Relaxed crystal structures

BaMo2O5(SeO3)2 (Cmc21), relaxed in r2SCAN:
{"group": "Cmc2_1", "cell": {"a": 15.844, "b": 7.991, "c": 7.847}, "sites": [["Ba", "4a", 0, 0.2281, 0], ["Mo", "8b", 0.1082, 0.2661, 0.4886], ["Se", "8b", 0.2087, 0.085, 0.1383], ["O", "4a", 0, 0.184, 0.4106], ["O", "8b", 0.0897, 0.2423, 0.7026], ["O", "8b", 0.0915, 0.4757, 0.4582], ["O", "8b", 0.1408, 0.2263, 0.2257], ["O", "8b", 0.1424, 0.0066, 0.9885], ["O", "8b", 0.2355, 0.2783, 0.5093]]}

KLiMoO4 (P63), relaxed in r2SCAN:
{"group": "P6_3", "cell": {"a": 5.426, "c": 9.436}, "sites": [["K", "2a", 0, 0, 0], ["Li", "2b", "1/3", "2/3", 0.1616], ["Mo", "2b", "1/3", "2/3", 0.7738], ["O", "2b", "1/3", "2/3", 0.9609], ["O", "6c", 0.022, 0.6616, 0.7144]]}

RbLiMoO4 (P63), relaxed in r2SCAN:
{"group": "P6_3", "cell": {"a": 5.513, "c": 9.546}, "sites": [["Rb", "2a", 0, 0, 0], ["Li", "2b", "1/3", "2/3", 0.1695], ["Mo", "2b", "1/3", "2/3", 0.7834], ["O", "2b", "1/3", "2/3", 0.9685], ["O", "6c", 0.0215, 0.6504, 0.7248]]}

K4MoO4(SO4) (F222), relaxed in r2SCAN:
{"group": "F222", "cell": {"a": 6.701, "b": 13.984, "c": 10.861}, "sites": [["Mo", "4a", 0, 0, 0], ["S", "4c", 0.25, 0.25, 0.25], ["K", "8g", 0, 0, 0.318], ["K", "8h", 0.25, 0.25, 0.5701], ["O", "16k", 0.1531, 0.0702, 0.9031], ["O", "16k", 0.1221, 0.1891, 0.3302]]}

Na4MoO4(SO4) (F222), relaxed in r2SCAN:
{"group": "F222", "cell": {"a": 6.139, "b": 12.491, "c": 10.078}, "sites": [["Mo", "4a", 0, 0, 0], ["S", "4c", 0.25, 0.25, 0.25], ["Na", "8g", 0, 0, 0.3141], ["Na", "8h", 0.25, 0.25, 0.5699], ["O", "16k", 0.1672, 0.077, 0.8943], ["O", "16k", 0.1118, 0.1822, 0.3376]]}

RbLiMoO4 (P213), relaxed in r2SCAN:
{"group": "P2_13", "cell": {"a": 8.101}, "sites": [["Rb", "4a", 0.5605, 0.5605, 0.5605], ["Li", "4a", 0.2353, 0.2353, 0.2353], ["Mo", "4a", 0.9697, 0.9697, 0.9697], ["O", "4a", 0.0959, 0.0959, 0.0959], ["O", "12b", 0.0867, 0.9052, 0.7974]]}

KLiMoO4 (P213), relaxed in r2SCAN:
{"group": "P2_13", "cell": {"a": 7.87}, "sites": [["K", "4a", 0.5726, 0.5726, 0.5726], ["Li", "4a", 0.2313, 0.2313, 0.2313], ["Mo", "4a", 0.9587, 0.9587, 0.9587], ["O", "4a", 0.0887, 0.0887, 0.0887], ["O", "12b", 0.074, 0.904, 0.7742]]}

KLiMoO4 (Cc), relaxed in r2SCAN:
{"group": "Cc", "cell": {"a": 9.407, "b": 5.518, "c": 9.798, "beta": 111.68}, "sites": [["K", "4a", 0.91, 0.2115, 0.282], ["Li", "4a", 0.7897, 0.2376, 0.9119], ["Mo", "4a", 0.6644, 0.7508, 0.0351], ["O", "4a", 0.6613, 0.8057, 0.2116], ["O", "4a", 0.8086, 0.93, 0.0097], ["O", "4a", 0.4837, 0.824, 0.9015], ["O", "4a", 0.7024, 0.441, 0.0163]]}

KLiMoO4 (P63), relaxed in r2SCAN:
{"group": "P6_3", "cell": {"a": 9.458, "c": 8.969}, "sites": [["K", "2a", 0, 0, 0.007], ["K", "2b", "1/3", "2/3", 0.0358], ["K", "2b", "1/3", "2/3", 0.4641], ["Li", "6c", 0.0177, 0.675, 0.1599], ["Mo", "6c", 0.0229, 0.6892, 0.7721], ["O", "6c", 0.0986, 0.7288, 0.9564], ["O", "6c", 0.0842, 0.5248, 0.2401], ["O", "6c", 0.1111, 0.2328, 0.2517], ["O", "6c", 0.1885, 0.7866, 0.6467]]}

KLiMoO4 (P63), relaxed in r2SCAN:
{"group": "P6_3", "cell": {"a": 10.702, "c": 9.146}, "sites": [["K", "2a", 0, 0, 0.995], ["K", "6c", 0.4476, 1.0111, 0.9412], ["Li", "2b", "2/3", "1/3", 0.1449], ["Mo", "2b", "2/3", "1/3", 0.7309], ["Mo", "6c", 0.315, 0.0764, 0.26], ["Li", "6c", 0.327, 0.0776, 0.6239], ["O", "2b", "2/3", "1/3", 0.9241], ["O", "6c", 0.2869, -0.0117, 0.4306], ["O", "6c", 0.5306, 0.162, 0.6688], ["O", "6c", 0.5, 0.1587, 0.2152], ["O", "6c", 0.2584, 0.2052, 0.2731], ["O", "6c", 0.2631, 0.2156, 0.6195]]}
